Relaxed structures from a DFT study of an adatom of Br on free-standing monolayer 2H-WS2

They can include metastable forms and reference structures, such as a clean host or a free molecule. Learned potentials proposed many of the starting structures, and made any amorphous part.

A slab (BrS72W36, charge +1, net moment 2 μB), relaxed in HSE06:
109
Lattice="18.9535 0 0 -9.4768 16.4142 0 0 0 19" pbc="T T F"
S 0 1.828 6.621
S 3.162 1.823 6.623
S 6.316 1.822 6.623
S 9.476 1.827 6.623
S 12.638 1.823 6.622
S 15.792 1.824 6.621
S -1.577 4.559 6.623
S 1.578 4.558 6.623
S 4.738 4.563 6.623
S 7.9 4.559 6.623
S 11.054 4.558 6.623
S 14.214 4.564 6.623
S -3.161 7.294 6.623
S -0.001 7.299 6.623
S 3.162 7.295 6.623
S 6.316 7.293 6.623
S 9.476 7.298 6.623
S 12.639 7.295 6.623
S -4.739 10.034 6.624
S -1.577 10.03 6.624
S 1.577 10.029 6.624
S 4.737 10.033 6.623
S 7.9 10.03 6.623
S 11.055 10.028 6.623
S -6.315 12.766 6.624
S -3.161 12.764 6.624
S -0.001 12.769 6.623
S 3.161 12.766 6.623
S 6.315 12.763 6.621
S 9.477 12.768 6.621
S -7.897 15.499 6.621
S -4.738 15.505 6.623
S -1.577 15.501 6.623
S 1.576 15.5 6.623
S 4.736 15.505 6.621
S 7.9 15.501 6.622
W 0.007 0.007 8.18
W 9.477 0.004 8.182
W 15.791 0.001 8.18
W 1.582 2.735 8.181
W 4.739 2.739 8.182
W 7.894 2.735 8.182
W 11.059 2.733 8.182
W 14.216 2.74 8.181
W 17.37 2.734 8.182
W -3.157 5.469 8.182
W 0.001 5.475 8.182
W 3.156 5.471 8.182
W 6.321 5.469 8.182
W 9.477 5.475 8.182
W 12.632 5.471 8.182
W -4.738 8.211 8.183
W -1.583 8.206 8.183
W 1.582 8.205 8.183
W 4.739 8.21 8.182
W 7.894 8.206 8.182
W 11.059 8.204 8.182
W -3.156 10.94 8.183
W 0.001 10.946 8.183
W 3.155 10.941 8.182
W 6.319 10.94 8.182
W 9.479 10.946 8.182
W 12.632 10.941 8.183
W -7.895 13.676 8.182
W -4.737 13.682 8.182
W -1.583 13.677 8.183
W 1.582 13.676 8.182
W 4.739 13.682 8.182
W 7.894 13.671 8.181
W -6.32 16.413 8.181
W -3.156 16.412 8.182
W 3.155 16.412 8.181
S 0 1.83 9.741
S 3.162 1.823 9.741
S 6.316 1.822 9.741
S 9.476 1.827 9.741
S 12.638 1.823 9.74
S 15.791 1.825 9.741
S -1.577 4.559 9.741
S 1.578 4.558 9.741
S 4.738 4.562 9.741
S 7.9 4.559 9.742
S 11.054 4.557 9.741
S 14.214 4.563 9.741
S -3.161 7.293 9.742
S -0.001 7.298 9.742
S 3.162 7.294 9.742
S 6.316 7.293 9.742
S 9.476 7.298 9.742
S 12.638 7.294 9.742
S -4.739 10.034 9.742
S -1.577 10.03 9.742
S 1.577 10.029 9.742
S 4.737 10.033 9.742
S 7.9 10.03 9.741
S 11.054 10.028 9.742
S -6.315 12.766 9.742
S -3.161 12.765 9.742
S -0.001 12.77 9.742
S 3.162 12.766 9.741
S 6.314 12.762 9.742
S 9.478 12.767 9.743
S -7.896 15.5 9.742
S -4.739 15.505 9.741
S -1.577 15.502 9.742
S 1.577 15.5 9.741
S 4.735 15.505 9.742
S 7.9 15.502 9.712
Br 7.929 15.522 12.379

A slab (BrS72W36, net moment 1 μB), relaxed in HSE06:
109
Lattice="18.9535 0 0 -9.4768 16.4142 0 0 0 19" pbc="T T F"
S 0 1.84 6.616
S 3.159 1.841 6.615
S 6.318 1.84 6.614
S 9.477 1.84 6.614
S 12.636 1.84 6.614
S 15.795 1.841 6.615
S -1.579 4.576 6.615
S 1.579 4.576 6.615
S 4.738 4.576 6.614
S 7.898 4.576 6.614
S 11.056 4.576 6.614
S 14.215 4.576 6.615
S -3.159 7.312 6.615
S 0 7.312 6.615
S 3.159 7.312 6.615
S 6.317 7.311 6.615
S 9.477 7.312 6.616
S 12.636 7.311 6.615
S -4.738 10.048 6.616
S -1.579 10.047 6.615
S 1.58 10.047 6.615
S 4.739 10.048 6.616
S 7.897 10.047 6.616
S 11.057 10.047 6.616
S -6.317 12.783 6.616
S -3.158 12.783 6.615
S 0 12.783 6.615
S 3.159 12.783 6.615
S 6.317 12.783 6.616
S 9.477 12.783 6.619
S -7.897 15.52 6.616
S -4.739 15.519 6.616
S -1.579 15.519 6.614
S 1.58 15.519 6.614
S 4.739 15.519 6.616
S 7.897 15.52 6.616
W 0 0.017 8.175
W 3.159 0.018 8.174
W 6.318 0.017 8.173
W 9.477 0.017 8.172
W 12.636 0.017 8.173
W 15.795 0.018 8.174
W -1.58 2.753 8.173
W 1.58 2.753 8.173
W 4.739 2.753 8.173
W 7.898 2.752 8.172
W 11.056 2.752 8.172
W 14.215 2.753 8.173
W -3.159 5.488 8.173
W 0 5.488 8.173
W 3.159 5.488 8.173
W 6.318 5.488 8.173
W 9.477 5.488 8.173
W 12.636 5.488 8.173
W -4.738 8.223 8.173
W -1.579 8.224 8.173
W 1.58 8.224 8.173
W 4.738 8.223 8.173
W 7.896 8.223 8.174
W 11.058 8.223 8.174
W -6.318 10.959 8.175
W -3.158 10.959 8.173
W 0 10.959 8.173
W 3.158 10.959 8.173
W 6.318 10.959 8.175
W 9.477 10.952 8.176
W -7.89 13.699 8.176
W -4.737 13.694 8.174
W -1.579 13.695 8.173
W 1.579 13.695 8.173
W 4.737 13.694 8.174
W 7.891 13.699 8.176
S 0 1.842 9.732
S 3.16 1.842 9.731
S 6.318 1.84 9.731
S 9.477 1.84 9.73
S 12.635 1.84 9.731
S 15.794 1.842 9.732
S -1.579 4.577 9.731
S 1.58 4.577 9.731
S 4.739 4.576 9.731
S 7.898 4.576 9.731
S 11.056 4.576 9.731
S 14.215 4.576 9.731
S -3.158 7.312 9.731
S 0 7.312 9.731
S 3.159 7.312 9.731
S 6.317 7.31 9.731
S 9.477 7.311 9.731
S 12.637 7.31 9.732
S -4.737 10.047 9.732
S -1.579 10.047 9.731
S 1.579 10.047 9.731
S 4.737 10.047 9.732
S 7.894 10.043 9.734
S 11.06 10.043 9.734
S -6.312 12.783 9.734
S -3.157 12.783 9.732
S 0 12.783 9.731
S 3.157 12.783 9.732
S 6.313 12.782 9.734
S 9.477 12.783 9.704
S -7.895 15.524 9.734
S -4.737 15.519 9.731
S -1.579 15.519 9.731
S 1.579 15.519 9.731
S 4.738 15.519 9.732
S 7.896 15.524 9.734
Br 9.478 12.788 12.386

A slab (BrS72W36, net moment 1 μB), relaxed in HSE06:
109
Lattice="18.9535 0 0 -9.4768 16.4142 0 0 0 19" pbc="T T F"
S 0 1.824 6.618
S 3.16 1.824 6.616
S 6.319 1.823 6.616
S 9.477 1.824 6.616
S 12.635 1.823 6.616
S 15.793 1.824 6.615
S -1.58 4.561 6.615
S 1.58 4.561 6.616
S 4.738 4.559 6.616
S 7.897 4.56 6.616
S 11.056 4.56 6.616
S 14.215 4.559 6.616
S -3.159 7.296 6.616
S 0 7.295 6.617
S 3.159 7.296 6.616
S 6.318 7.295 6.616
S 9.477 7.295 6.616
S 12.636 7.295 6.616
S -4.738 10.031 6.616
S -1.579 10.031 6.616
S 1.579 10.031 6.616
S 4.738 10.031 6.616
S 7.897 10.031 6.616
S 11.056 10.031 6.616
S -6.317 12.766 6.616
S -3.159 12.767 6.616
S 0 12.767 6.617
S 3.159 12.767 6.616
S 6.317 12.766 6.616
S 9.477 12.767 6.617
S -7.896 15.501 6.616
S -4.738 15.502 6.617
S -1.579 15.502 6.616
S 1.579 15.502 6.616
S 4.738 15.502 6.617
S 7.896 15.501 6.616
W 3.159 0 8.175
W 6.318 0 8.175
W 9.477 0 8.175
W 12.635 0 8.174
W 15.795 0 8.175
W 1.586 2.74 8.175
W 4.74 2.735 8.174
W 7.898 2.736 8.174
W 11.056 2.736 8.174
W 14.214 2.735 8.174
W 17.367 2.74 8.175
W -3.159 5.473 8.174
W 0 5.471 8.175
W 3.159 5.473 8.174
W 6.318 5.472 8.174
W 9.477 5.471 8.174
W 12.636 5.472 8.174
W -4.739 8.207 8.174
W -1.58 8.208 8.174
W 1.58 8.208 8.174
W 4.739 8.207 8.174
W 7.897 8.207 8.174
W 11.056 8.207 8.174
W -6.318 10.942 8.174
W -3.159 10.943 8.175
W 0 10.943 8.175
W 3.159 10.943 8.174
W 6.318 10.943 8.174
W 9.477 10.943 8.174
W -7.896 13.678 8.174
W -4.738 13.678 8.175
W -1.579 13.679 8.175
W 1.579 13.679 8.175
W 4.738 13.678 8.174
W 7.896 13.678 8.174
W 9.477 16.406 8.176
S 0 1.824 9.703
S 3.164 1.823 9.734
S 6.319 1.824 9.733
S 9.477 1.824 9.732
S 12.634 1.824 9.733
S 15.79 1.823 9.734
S -1.581 4.564 9.734
S 1.581 4.564 9.734
S 4.739 4.56 9.732
S 7.897 4.56 9.732
S 11.056 4.56 9.732
S 14.215 4.56 9.732
S -3.159 7.297 9.733
S 0 7.296 9.733
S 3.159 7.297 9.732
S 6.318 7.295 9.732
S 9.477 7.295 9.732
S 12.635 7.295 9.732
S -4.739 10.031 9.732
S -1.579 10.031 9.733
S 1.579 10.031 9.733
S 4.739 10.031 9.732
S 7.897 10.031 9.732
S 11.056 10.031 9.732
S -6.317 12.766 9.733
S -3.159 12.767 9.733
S 0 12.767 9.733
S 3.159 12.767 9.733
S 6.317 12.766 9.733
S 9.477 12.766 9.732
S -7.894 15.498 9.734
S -4.738 15.502 9.733
S -1.579 15.502 9.733
S 1.579 15.502 9.733
S 4.738 15.502 9.733
S 7.894 15.498 9.734
Br 0.004 1.821 12.385

A slab (BrS72W36, charge -1), relaxed in HSE06:
109
Lattice="18.9535 0 0 -9.4768 16.4142 0 0 0 19" pbc="T T F"
S -0.008 1.802 6.594
S 3.156 1.804 6.593
S 6.317 1.805 6.593
S 9.478 1.805 6.593
S 12.639 1.804 6.592
S 15.803 1.802 6.593
S -1.579 4.535 6.6
S 1.576 4.542 6.592
S 4.737 4.542 6.592
S 7.898 4.542 6.592
S 11.058 4.542 6.591
S 14.219 4.542 6.592
S -3.157 7.276 6.596
S -0.001 7.276 6.596
S 3.157 7.279 6.593
S 6.317 7.279 6.592
S 9.478 7.279 6.592
S 12.638 7.279 6.593
S -4.737 10.015 6.596
S -1.579 10.014 6.597
S 1.579 10.015 6.596
S 4.737 10.016 6.593
S 7.898 10.016 6.592
S 11.058 10.016 6.593
S -6.319 12.753 6.597
S -3.159 12.75 6.597
S 0.001 12.75 6.597
S 3.16 12.753 6.596
S 6.317 12.754 6.592
S 9.478 12.754 6.592
S -7.904 15.49 6.6
S -4.741 15.485 6.597
S -1.579 15.485 6.596
S 1.583 15.485 6.596
S 4.745 15.49 6.599
S 7.898 15.495 6.594
W 1.572 2.714 8.145
W 4.737 2.718 8.149
W 7.898 2.718 8.15
W 11.059 2.718 8.149
W 14.223 2.715 8.144
W 3.157 5.453 8.149
W 6.317 5.454 8.149
W 9.478 5.454 8.148
W 12.638 5.453 8.149
W 4.738 8.191 8.15
W 7.898 8.191 8.149
W 11.058 8.191 8.15
W 6.318 10.928 8.149
W 9.477 10.928 8.149
W 7.898 13.671 8.145
W 17.374 2.71 8.164
W -0.001 5.451 8.154
W 15.796 5.451 8.154
W -1.579 8.189 8.154
W 1.579 8.19 8.152
W 14.216 8.19 8.152
W -3.159 10.926 8.154
W 0 10.926 8.154
W 3.159 10.927 8.152
W 12.636 10.927 8.153
W -4.739 13.662 8.155
W -1.579 13.662 8.154
W 1.581 13.662 8.154
W 4.741 13.664 8.154
W 11.054 13.664 8.154
W -6.321 16.398 8.154
W -3.16 16.397 8.153
W 0.001 16.397 8.152
W 3.163 16.398 8.154
W 6.326 16.403 8.164
W 9.469 16.402 8.165
S -0.004 1.805 9.73
S 3.153 1.81 9.709
S 6.316 1.808 9.708
S 9.479 1.808 9.708
S 12.643 1.81 9.708
S 15.799 1.805 9.729
S -1.579 4.538 9.717
S 1.579 4.536 9.708
S 4.737 4.542 9.706
S 7.898 4.543 9.706
S 11.058 4.542 9.706
S 14.217 4.536 9.708
S -3.159 7.275 9.711
S 0 7.276 9.711
S 3.159 7.276 9.708
S 6.318 7.279 9.706
S 9.477 7.278 9.706
S 12.636 7.276 9.708
S -4.739 10.014 9.711
S -1.579 10.013 9.712
S 1.581 10.014 9.711
S 4.741 10.016 9.708
S 7.898 10.016 9.706
S 11.055 10.015 9.708
S -6.32 12.751 9.712
S -3.159 12.75 9.712
S 0.001 12.75 9.712
S 3.162 12.751 9.711
S 6.323 12.754 9.708
S 9.472 12.754 9.708
S -7.901 15.488 9.717
S -4.741 15.487 9.712
S -1.579 15.487 9.711
S 1.582 15.487 9.711
S 4.743 15.488 9.717
S 7.897 15.491 9.729
Br 17.364 0.907 12.409

A slab (BrS72W36, charge +1), relaxed in rev-vdW-DF2:
109
Lattice="19.0394 0 0 -9.5197 16.4886 0 0 0 19" pbc="T T F"
S 7.933 4.581 6.85
S 11.106 4.582 6.85
S 6.348 7.328 6.85
S 9.52 7.329 6.849
S 12.692 7.328 6.85
S 0 1.832 6.879
S 3.181 1.831 6.859
S 6.35 1.832 6.854
S 9.52 1.833 6.85
S 12.689 1.832 6.854
S 15.858 1.831 6.859
S -1.589 4.588 6.858
S 1.59 4.588 6.859
S 4.76 4.58 6.857
S 14.279 4.58 6.857
S -3.175 7.332 6.854
S 0 7.329 6.857
S 3.175 7.332 6.854
S -4.761 10.076 6.85
S -1.587 10.077 6.851
S 1.587 10.077 6.851
S 4.761 10.076 6.85
S 7.934 10.076 6.85
S 11.105 10.076 6.85
S -6.345 12.822 6.855
S -3.173 12.824 6.851
S 0 12.825 6.85
S 3.173 12.824 6.851
S 6.345 12.821 6.855
S 9.52 12.825 6.858
S -7.928 15.567 6.86
S -4.76 15.573 6.858
S -1.586 15.573 6.851
S 1.586 15.573 6.851
S 4.76 15.572 6.858
S 7.928 15.566 6.86
W 3.176 -0.002 8.438
W 6.35 0 8.43
W 9.52 0.001 8.427
W 12.689 0 8.43
W 4.769 2.746 8.434
W 14.27 2.746 8.434
W 1.619 2.767 8.444
W 7.936 2.751 8.427
W 11.103 2.751 8.427
W 17.42 2.767 8.443
W -3.176 5.506 8.433
W 0 5.5 8.437
W 3.176 5.506 8.434
W 6.349 5.498 8.428
W 9.52 5.497 8.426
W 12.69 5.498 8.428
W -1.589 8.248 8.429
W 1.589 8.248 8.429
W 4.763 8.246 8.427
W 7.934 8.244 8.426
W 11.105 8.244 8.426
W 14.276 8.246 8.427
W -3.174 10.992 8.427
W 0 10.993 8.426
W 3.174 10.992 8.427
W 6.347 10.989 8.428
W 9.52 10.989 8.429
W 12.692 10.989 8.428
W -7.927 13.733 8.435
W -4.758 13.737 8.43
W -1.586 13.741 8.427
W 1.586 13.741 8.427
W 4.758 13.737 8.43
W 7.927 13.733 8.435
W 6.343 16.487 8.438
W 9.52 16.451 8.444
S 0 1.833 9.895
S 3.198 1.829 10.014
S 6.359 1.831 10.007
S 9.52 1.833 10.004
S 12.681 1.831 10.006
S 15.842 1.829 10.014
S -1.596 4.604 10.013
S 1.596 4.603 10.013
S 4.767 4.585 10.007
S 7.936 4.582 10.004
S 11.103 4.582 10.003
S 14.272 4.585 10.007
S -3.178 7.339 10.006
S 0 7.338 10.007
S 3.178 7.34 10.006
S 6.349 7.33 10.004
S 9.52 7.328 10.002
S 12.69 7.33 10.003
S -4.76 10.076 10.003
S -1.587 10.08 10.004
S 1.587 10.08 10.004
S 4.76 10.076 10.004
S 7.933 10.073 10.004
S 11.106 10.073 10.004
S -6.339 12.815 10.007
S -3.17 12.823 10.004
S 0 12.825 10.002
S 3.17 12.823 10.004
S 6.339 12.815 10.007
S 9.52 12.816 10.008
S -7.918 15.553 10.015
S -4.751 15.568 10.008
S -1.583 15.571 10.004
S 1.583 15.571 10.004
S 4.751 15.568 10.008
S 7.918 15.553 10.015
Br -0.002 1.835 12.151

A slab (BrS72W36, net moment 1 μB), relaxed in rev-vdW-DF2:
109
Lattice="19.0394 0 0 -9.5197 16.4886 0 0 0 19" pbc="T T F"
S 0 1.835 6.623
S 3.173 1.832 6.626
S 6.347 1.832 6.626
S 9.519 1.832 6.626
S 12.693 1.832 6.627
S 15.865 1.835 6.623
S -1.587 4.581 6.627
S 1.587 4.582 6.626
S 4.76 4.58 6.626
S 7.933 4.58 6.627
S 11.106 4.58 6.627
S 14.279 4.582 6.626
S -3.174 7.328 6.627
S 0 7.329 6.626
S 3.173 7.328 6.626
S 6.346 7.328 6.626
S 9.519 7.328 6.627
S 12.693 7.328 6.627
S -4.76 10.076 6.627
S -1.587 10.076 6.627
S 1.586 10.076 6.627
S 4.758 10.075 6.626
S 7.933 10.076 6.627
S 11.107 10.075 6.626
S -6.346 12.824 6.627
S -3.173 12.824 6.626
S -0.001 12.824 6.627
S 3.172 12.824 6.627
S 6.343 12.822 6.623
S 9.522 12.822 6.623
S -7.93 15.571 6.623
S -4.758 15.572 6.626
S -1.587 15.572 6.626
S 1.585 15.572 6.627
S 4.756 15.571 6.623
S 7.933 15.572 6.616
W 0.006 0.003 8.197
W 3.174 -0.001 8.2
W 6.347 0 8.202
W 9.519 0 8.202
W 12.691 -0.002 8.201
W 15.86 0.003 8.197
W -1.587 2.748 8.201
W 1.586 2.75 8.2
W 4.76 2.748 8.201
W 7.933 2.748 8.202
W 11.106 2.748 8.202
W 14.28 2.75 8.201
W -3.174 5.497 8.202
W 0 5.497 8.202
W 3.173 5.496 8.202
W 6.346 5.496 8.202
W 9.519 5.496 8.202
W 12.692 5.496 8.202
W -4.76 8.244 8.202
W -1.587 8.244 8.202
W 1.586 8.244 8.202
W 4.76 8.244 8.202
W 7.933 8.244 8.202
W 11.106 8.244 8.202
W -6.346 10.992 8.202
W -3.174 10.992 8.202
W 0 10.992 8.202
W 3.172 10.992 8.202
W 6.344 10.992 8.201
W 9.521 10.992 8.201
W -7.933 13.74 8.201
W -4.76 13.74 8.202
W -1.587 13.74 8.202
W 1.586 13.74 8.202
W 4.76 13.74 8.201
W 7.933 13.734 8.197
S 7.933 15.572 9.729
S 0.001 1.834 9.777
S 3.173 1.832 9.776
S 6.346 1.832 9.777
S 9.519 1.832 9.778
S 12.693 1.832 9.777
S 15.865 1.834 9.777
S -1.587 4.58 9.777
S 1.587 4.581 9.777
S 4.76 4.58 9.777
S 7.933 4.58 9.777
S 11.106 4.58 9.778
S 14.279 4.581 9.778
S -3.174 7.328 9.778
S 0 7.328 9.778
S 3.173 7.328 9.777
S 6.346 7.328 9.777
S 9.519 7.328 9.778
S 12.692 7.328 9.778
S -4.76 10.076 9.778
S -1.587 10.076 9.778
S 1.586 10.076 9.778
S 4.759 10.076 9.778
S 7.933 10.077 9.777
S 11.107 10.076 9.778
S -6.347 12.824 9.777
S -3.173 12.824 9.778
S -0.001 12.824 9.778
S 3.173 12.824 9.778
S 6.345 12.822 9.777
S 9.521 12.822 9.777
S -7.931 15.572 9.777
S -4.759 15.572 9.777
S -1.587 15.573 9.777
S 1.585 15.572 9.778
S 4.757 15.572 9.777
Br 7.952 15.578 12.384

A slab (BrS72W36, charge -1), relaxed in rev-vdW-DF2:
109
Lattice="19.0394 0 0 -9.5197 16.4886 0 0 0 19" pbc="T T F"
S 0 1.825 6.623
S 3.169 1.832 6.616
S 6.345 1.831 6.617
S 9.52 1.831 6.618
S 12.695 1.832 6.617
S 15.87 1.832 6.616
S -1.584 4.578 6.621
S 1.585 4.578 6.622
S 4.757 4.581 6.618
S 7.932 4.581 6.618
S 11.107 4.581 6.618
S 14.282 4.581 6.618
S -3.172 7.329 6.621
S 0 7.328 6.623
S 3.172 7.329 6.622
S 6.345 7.33 6.619
S 9.52 7.33 6.617
S 12.695 7.33 6.618
S -4.761 10.079 6.622
S -1.586 10.077 6.623
S 1.587 10.077 6.623
S 4.761 10.079 6.622
S 7.931 10.08 6.616
S 11.108 10.079 6.616
S -6.353 12.828 6.623
S -3.176 12.824 6.621
S 0 12.823 6.622
S 3.176 12.824 6.622
S 6.353 12.828 6.623
S 9.52 12.833 6.614
S -7.941 15.568 6.614
S -4.762 15.569 6.616
S -1.587 15.57 6.618
S 1.587 15.57 6.618
S 4.762 15.57 6.616
S 7.941 15.568 6.614
W 6.344 -0.001 8.191
W 12.695 -0.001 8.191
W -1.585 2.745 8.195
W 1.585 2.744 8.196
W 4.758 2.747 8.191
W 7.932 2.747 8.191
W 11.107 2.748 8.191
W 14.282 2.748 8.191
W -3.172 5.496 8.195
W 0 5.496 8.197
W 3.172 5.496 8.195
W 6.345 5.497 8.193
W 9.52 5.497 8.191
W 12.694 5.497 8.193
W -4.76 8.246 8.195
W -1.586 8.245 8.197
W 1.586 8.245 8.198
W 4.76 8.246 8.196
W 7.933 8.246 8.191
W 11.106 8.247 8.191
W -6.35 10.995 8.195
W -3.174 10.993 8.197
W 0 10.992 8.198
W 3.174 10.993 8.198
W 6.349 10.995 8.196
W 9.52 11.001 8.184
W -4.764 13.741 8.195
W -1.588 13.74 8.195
W 1.588 13.74 8.195
W 4.764 13.742 8.196
W 7.943 13.746 8.203
W 11.097 13.746 8.202
W -6.355 16.484 8.184
W 0 16.487 8.193
W 6.355 16.484 8.184
W 9.52 16.478 8.202
S 0 1.825 9.776
S 3.171 1.824 9.767
S 6.344 1.831 9.765
S 9.52 1.832 9.766
S 12.695 1.831 9.765
S 15.868 1.824 9.767
S -1.586 4.577 9.771
S 1.586 4.577 9.771
S 4.759 4.578 9.768
S 7.933 4.58 9.766
S 11.106 4.58 9.766
S 14.28 4.578 9.768
S -3.174 7.328 9.771
S 0 7.328 9.772
S 3.174 7.328 9.771
S 6.348 7.33 9.768
S 9.52 7.33 9.766
S 12.691 7.33 9.768
S -4.763 10.079 9.771
S -1.587 10.077 9.773
S 1.587 10.077 9.773
S 4.763 10.079 9.771
S 7.939 10.082 9.767
S 11.1 10.082 9.767
S -6.353 12.828 9.775
S -3.177 12.826 9.771
S 0 12.826 9.771
S 3.177 12.827 9.771
S 6.353 12.828 9.775
S 9.52 12.831 9.787
S -7.94 15.569 9.787
S -4.768 15.575 9.767
S -1.589 15.573 9.768
S 1.589 15.574 9.768
S 4.768 15.576 9.767
S 7.939 15.569 9.787
Br 9.517 14.654 12.386
